Relaxed surfaces of NiLi2Mo3N6 (P6322)

Miller indices refer to the conventional cell with roughly a = 5.0 Å, c = 10.3 Å. A slab's termination, or an adsorbate's site, needn't be the most stable one. Unless it was free, the lattice is the bulk crystal's, which may come from another functional.

A (0001) slab (8 Li, 12 Mo, 24 N and 4 Ni atoms, net moment 7 μB), relaxed in r2SCAN:
48
Lattice="4.9981 0 0 0 8.6569 0 0 0 24.8713" pbc="T T F"
Li 2.5 1.443 7.575
Li 2.508 4.328 7.588
Ni 2.563 7.209 7.626
N 1.667 2.877 8.586
N 1.694 5.805 8.59
N 1.699 8.625 8.579
N 4.117 1.424 8.671
N 4.136 4.352 8.689
N 4.131 7.203 8.677
Mo 0.792 1.453 9.782
Mo 3.343 2.893 9.842
Mo 0.813 4.312 9.803
Mo 3.333 5.762 9.935
Mo 0.825 7.224 9.85
Mo 3.348 8.655 9.917
N 1.665 0.056 11.066
N 4.132 1.452 11.116
N 1.68 2.835 11.058
N 4.222 4.369 11.133
N 1.597 5.763 11.082
N 4.21 7.172 11.135
Li 0.006 0 12.438
Ni 2.464 1.443 12.421
Li 0.013 2.882 12.409
Li 2.493 4.328 12.434
Ni 0.035 5.771 12.45
Li 2.486 7.211 12.463
N 3.275 0.041 13.738
N 3.287 2.844 13.737
N 0.902 1.435 13.789
N 0.834 4.384 13.805
N 3.366 5.781 13.755
N 0.819 7.163 13.813
Mo 4.164 1.434 14.937
Mo 1.674 2.896 15.021
Mo 4.149 4.327 14.955
Mo 4.154 7.222 15.029
Mo 1.707 5.782 15.089
Mo 1.686 8.64 15.069
N 3.362 0.023 16.182
N 3.366 2.875 16.194
N 3.381 5.753 16.2
N 0.805 1.477 16.281
N 0.8 4.297 16.292
N 0.832 7.206 16.285
Ni 4.934 2.881 17.245
Li 4.989 -0.001 17.284
Li 4.997 5.771 17.296

A (0001) slab (4 Li, 6 Mo, 12 N and 2 Ni atoms, net moment 2.3 μB), relaxed in r2SCAN with the first 12 atoms held:
24
Lattice="4.9981 0 0 -2.499 4.3285 0 0 0 23.539" pbc="T T F"
Mo 3.341 0 9.863
Mo 0.829 1.435 9.863
Mo -1.67 2.893 9.863
N 1.698 0.043 11.103
N 4.112 1.449 11.103
N 1.687 2.836 11.103
Li 0 0 12.436
Ni 2.499 1.443 12.436
Li 0 2.886 12.436
N 3.3 0.043 13.768
N 0.886 1.449 13.768
N 3.311 2.836 13.768
Li 0 0 7.506
Li 2.499 1.443 7.508
Ni 0 2.886 7.757
N 1.655 0.025 8.567
N 4.148 1.421 8.567
N 1.694 2.882 8.567
Mo -0.828 1.442 15.084
Mo 1.664 2.891 15.084
Mo -0.836 4.324 15.084
N 3.321 0.018 16.15
N 0.854 1.444 16.15
N 3.322 2.867 16.15

A (10-13) slab (16 Li, 24 Mo, 48 N and 8 Ni atoms, net moment 13 μB), relaxed in r2SCAN with the first 37 atoms held:
96
Lattice="4.9981 0 0 2.499 16.569 0 0 0 25.1898" pbc="T T F"
N 4.112 11.494 10.579
Li 4.998 13.448 10.73
N 5.799 15.44 10.852
Mo 4.169 0.732 10.959
N 3.385 2.635 11.034
Li 2.499 4.598 11.179
N 1.687 6.595 11.296
Mo 5.827 8.463 11.398
N 1.698 10.393 11.452
Ni 2.499 12.317 11.627
N 3.311 14.237 11.805
N 0.812 1.547 11.896
Mo 4.156 16.177 11.851
Ni 4.998 3.467 12.075
N 4.197 5.392 12.249
Mo 3.328 7.321 12.303
N 4.186 9.189 12.405
Li 4.998 11.186 12.523
N 5.884 13.149 12.667
Mo 6.668 15.052 12.742
N 3.3 0.344 12.85
Li 2.499 2.336 12.971
N 1.613 4.29 13.123
Mo 5.84 6.196 13.195
N 1.613 8.102 13.267
Li 2.499 10.055 13.419
N 3.3 12.048 13.54
Mo 4.169 13.909 13.648
N 3.385 15.812 13.723
Li 4.998 1.206 13.867
N 4.186 3.202 13.984
Mo 3.328 5.071 14.086
N 4.197 7 14.14
Ni 4.998 8.925 14.315
N 5.81 10.844 14.494
Mo 6.655 12.784 14.539
N 5.81 14.724 14.585
N 2.895 4.134 6.737
N 3.289 7.26 7.472
Mo 3.893 5.607 7.553
Li 2.616 9.2 7.626
N 1.745 11.38 7.692
N 6.614 14.918 7.859
N 5.685 5.621 8.01
Li 4.873 0.274 8.075
N 0.703 2.271 8.125
Mo 1.665 3.938 8.106
Mo 5.992 13.274 8.104
Li 4.939 8.111 8.558
N 4.171 10.014 8.604
N 4.225 13.578 8.578
Mo 3.345 11.778 8.736
Ni 5.018 15.597 8.984
N 3.295 1.068 9.089
Mo 4.117 2.904 9.203
N 3.201 4.872 9.208
Ni 2.51 6.857 9.383
N 1.682 8.795 9.496
Mo 5.847 10.703 9.597
N 6.723 12.67 9.793
Li 2.564 14.638 9.899
N 3.387 16.511 9.922
Mo 1.645 1.853 10.03
N 0.729 3.725 10.157
Li 5.017 5.675 10.388
N 4.129 7.669 10.418
Mo 3.34 9.576 10.508
Ni 2.562 0.154 14.688
N 1.711 2.012 14.938
Mo 0.849 3.956 14.993
N 1.682 5.838 15.113
Li 2.445 7.789 15.108
N 3.299 9.661 15.266
Mo 4.139 11.652 15.469
Li 2.417 15.515 15.496
N 3.306 13.535 15.602
N 4.191 0.856 15.754
Mo 3.366 2.809 15.896
N 4.161 4.711 16.021
Li 5.007 6.675 15.991
Mo 1.646 10.575 16.3
N 5.777 8.801 16.492
N 5.861 12.383 16.472
Li 4.991 14.311 16.459
Mo 0.919 1.723 16.749
Ni 2.663 5.711 16.826
N 1.723 3.599 16.903
Mo 4.002 9.087 16.98
N 3.324 7.435 17.199
Ni 2.225 13.554 17.245
N 3.255 10.952 17.357
Mo 3.517 0.36 17.544
N 6.578 15.222 17.652
N 1.684 0.406 17.839
N 4.302 2.252 17.776
Li 5.046 4.064 17.835

A (11-24) slab (24 Li, 36 Mo, 72 N and 12 Ni atoms, net moment 15.7 μB), relaxed in r2SCAN:
144
Lattice="8.6569 0 0 0 14.3469 0 0 0 24.7505" pbc="T T F"
N 7.095 13.533 6.195
N 1.486 13.674 6.349
Mo 8.614 12.928 7.07
Mo 2.935 13.193 7.443
Mo 5.725 13.257 7.436
N 4.285 0.275 7.457
N 0.012 11.102 7.468
N 2.946 11.237 7.599
N 5.738 11.301 7.613
Li 0.085 2.312 7.797
Li 5.818 2.156 7.887
Ni 3.331 1.836 8.004
Li 0.011 8.902 7.986
Li 2.929 8.939 7.981
N 7.248 3.619 8.134
N 1.47 3.7 8.087
N 5.829 6.692 8.051
N 4.318 3.563 8.166
N 0.154 6.759 8.247
N 2.874 6.774 8.21
Ni 5.785 8.533 8.241
Mo 5.778 4.975 8.596
Mo 8.655 4.99 8.631
Mo 2.916 5.031 8.668
Mo 1.444 11.406 9.006
Mo 7.204 11.414 9.021
Mo 4.346 11.452 9.086
N 8.566 12.998 9.127
N 4.392 9.366 9.344
N 1.462 9.339 9.379
N 7.181 9.357 9.356
N 2.816 12.945 9.379
N 5.938 13.049 9.365
Ni 7.253 0.1 9.63
Ni 1.487 7.213 9.618
Li 1.402 0.046 9.824
Li 4.363 0.079 9.797
Li 4.305 7.207 9.839
Li 7.301 7.195 9.835
N 2.91 1.631 9.907
N 8.604 1.558 9.911
N 5.9 1.566 9.967
N 4.407 5.142 10.107
N 1.505 5.163 10.1
N 7.208 5.155 10.094
Mo 1.469 3.048 10.21
Mo 4.368 3.061 10.28
Mo 7.249 3.08 10.285
Mo 0.021 9.699 10.84
Mo 2.903 9.69 10.839
Mo 5.787 9.71 10.871
N 7.239 11.147 11.111
N 1.477 11.177 11.058
N 4.316 11.172 11.098
N 0.072 7.675 11.2
N 2.86 7.667 11.189
N 5.795 7.647 11.272
Ni 2.896 12.665 11.496
Li 5.818 12.699 11.518
Li 8.654 12.667 11.518
Ni 5.803 5.538 11.577
Li 0.05 5.571 11.561
Li 2.914 5.562 11.571
N 0.079 3.334 11.703
N 2.871 3.343 11.711
N 5.808 3.396 11.701
N 1.495 14.175 11.828
N 7.236 14.224 11.837
N 4.328 14.179 11.851
Mo 0.024 1.305 12.054
Mo 2.916 1.322 12.054
Mo 5.8 1.321 12.074
Mo 1.472 8.011 12.677
Mo 4.352 8.027 12.696
Mo 7.245 8.01 12.697
N 2.907 9.455 12.913
N 5.824 9.504 12.923
N 8.656 9.5 12.899
N 1.479 5.936 13.049
N 4.408 5.998 13.048
N 7.199 5.989 13.039
Ni 1.474 3.794 13.173
Li 4.379 3.761 13.189
Li 7.242 3.77 13.18
Li 1.489 10.98 13.233
Li 4.325 11.012 13.233
Ni 7.224 11.014 13.255
N 1.467 1.685 13.478
N 4.401 1.657 13.55
N 7.189 1.665 13.562
N 2.911 12.532 13.639
N 5.805 12.502 13.692
N 8.645 12.506 13.653
Mo 1.459 13.969 13.879
Mo 4.349 13.98 13.91
Mo 7.231 13.989 13.912
Mo 0.039 6.271 14.47
Mo 2.921 6.252 14.466
Mo 5.797 6.284 14.541
N 0.079 4.19 14.643
N 2.879 4.177 14.656
N 5.833 4.169 14.651
N 7.238 7.701 14.844
N 1.571 7.766 14.784
N 4.275 7.774 14.84
Li 2.973 2.137 14.916
Li 8.633 2.125 14.912
Li 5.73 9.286 14.927
Li 0.035 9.253 14.953
Ni 5.816 2.119 15.132
Ni 2.924 9.232 15.12
N 1.609 10.63 15.385
N 7.145 10.734 15.371
N 0.063 14.313 15.406
N 2.853 14.322 15.395
N 5.79 14.34 15.372
N 4.237 10.681 15.624
Mo 0.017 12.227 15.664
Mo 2.875 12.265 15.729
Mo 5.772 12.273 15.744
Mo 4.327 4.342 16.119
Mo 7.245 4.301 16.083
Mo 1.45 4.357 16.155
Ni 1.457 0.799 16.509
N 4.482 2.573 16.504
N 7.202 2.558 16.541
N 2.92 5.713 16.617
N 8.646 5.769 16.585
N 1.5 2.64 16.699
N 5.798 5.632 16.664
Ni 7.66 7.496 16.746
Li 4.34 0.43 16.765
Li 7.258 0.393 16.769
Li 1.489 7.176 16.863
Li 4.413 7.02 16.954
N 1.409 12.378 17.137
N 7.274 12.442 17.152
N 8.613 9.057 17.294
Mo 1.396 10.422 17.314
Mo 7.264 10.485 17.307
N 4.34 12.577 17.283
Mo 4.285 10.751 17.681
N 5.814 10.005 18.401
N 2.766 10.146 18.555

A (10-12) slab (16 Li, 24 Mo, 48 N and 8 Ni atoms, net moment 11.7 μB), relaxed in r2SCAN:
96
Lattice="4.9981 0 0 0 13.4482 0 0 0 27.8296" pbc="T T F"
Li 4.763 5.723 7.384
N 4.123 3.855 7.475
N 3.663 10.707 7.521
N 0.958 8.914 7.729
Mo 4.107 9.07 7.933
N 4.154 0.451 8.016
N 3.368 6.996 8.036
Mo 3.395 2.357 8.062
Ni 4.72 12.013 8.318
Li 2.538 4.954 8.434
N 1.646 2.806 8.568
Mo 1.764 7.714 8.88
Mo 0.793 1.048 9.016
N 0.868 5.918 9.121
N 1.525 12.688 9.198
Ni 0.13 3.955 9.454
Li 2.475 10.827 9.479
N 3.363 8.824 9.745
N 4.18 2.161 9.826
Mo 3.276 0.167 10.04
Mo 4.24 6.91 10.011
N 3.434 5.038 10.305
N 4.112 11.797 10.272
Li 2.533 3.067 10.747
N 0.954 7.866 10.726
Li 4.939 9.807 10.777
N 1.631 1.115 10.88
Mo 1.734 5.955 11.124
Mo 0.766 12.7 11.154
N 0.881 4.122 11.406
N 1.611 10.805 11.459
Ni 2.478 8.882 11.716
Li 0.023 2.18 11.776
N 4.043 0.223 11.92
N 3.375 6.978 11.869
Mo 4.226 5.075 12.219
Mo 3.257 11.785 12.245
N 3.381 3.162 12.611
N 4.052 9.914 12.576
Ni 2.503 1.24 12.84
Li 4.978 7.953 12.862
N 0.878 6.013 13.032
N 1.622 12.776 13.021
Mo 1.742 4.164 13.354
Mo 0.755 10.883 13.351
N 0.946 2.276 13.694
N 1.608 9.023 13.656
Li 4.991 0.324 13.936
Li 2.492 7.068 13.893
N 3.445 5.116 14.136
N 4.107 11.817 14.174
Mo 4.241 3.228 14.476
Mo 3.254 9.957 14.478
N 3.377 1.379 14.797
N 4.121 8.065 14.809
Ni 0.004 6.152 14.99
Li 2.479 12.887 14.968
N 0.882 4.23 15.218
N 1.553 10.926 15.254
Mo 1.727 2.317 15.61
Mo 0.758 9.055 15.585
N 1.544 7.169 15.91
N 0.876 0.414 15.96
Li 2.522 5.212 16.053
Ni 4.977 11.959 16.114
N 3.38 3.27 16.423
N 4.11 10.035 16.371
Mo 4.233 1.437 16.706
Mo 3.265 8.14 16.676
N 4.13 6.277 16.95
Li 0.034 4.325 17.082
Li 2.44 11.033 17.053
N 3.453 12.974 17.103
N 0.935 2.353 17.525
N 1.613 9.043 17.558
Mo 1.741 0.482 17.819
Mo 0.777 7.225 17.79
N 1.681 5.231 18.004
N 0.864 12.016 18.085
Ni 2.629 3.437 18.376
Li 4.974 10.014 18.351
N 4.024 8.152 18.631
N 3.368 1.474 18.709
Mo 3.292 6.344 18.813
Mo 4.263 13.126 18.95
N 4.145 4.586 19.261
Li 0.039 2.438 19.395
Ni 2.221 8.827 19.512
N 0.869 0.396 19.794
Mo 0.896 5.035 19.767
N 1.655 6.941 19.813
Mo 1.608 11.771 19.897
N 3.457 11.926 20.1
N 1.164 10.134 20.309
Li 2.264 1.669 20.445
N 1.624 3.537 20.354
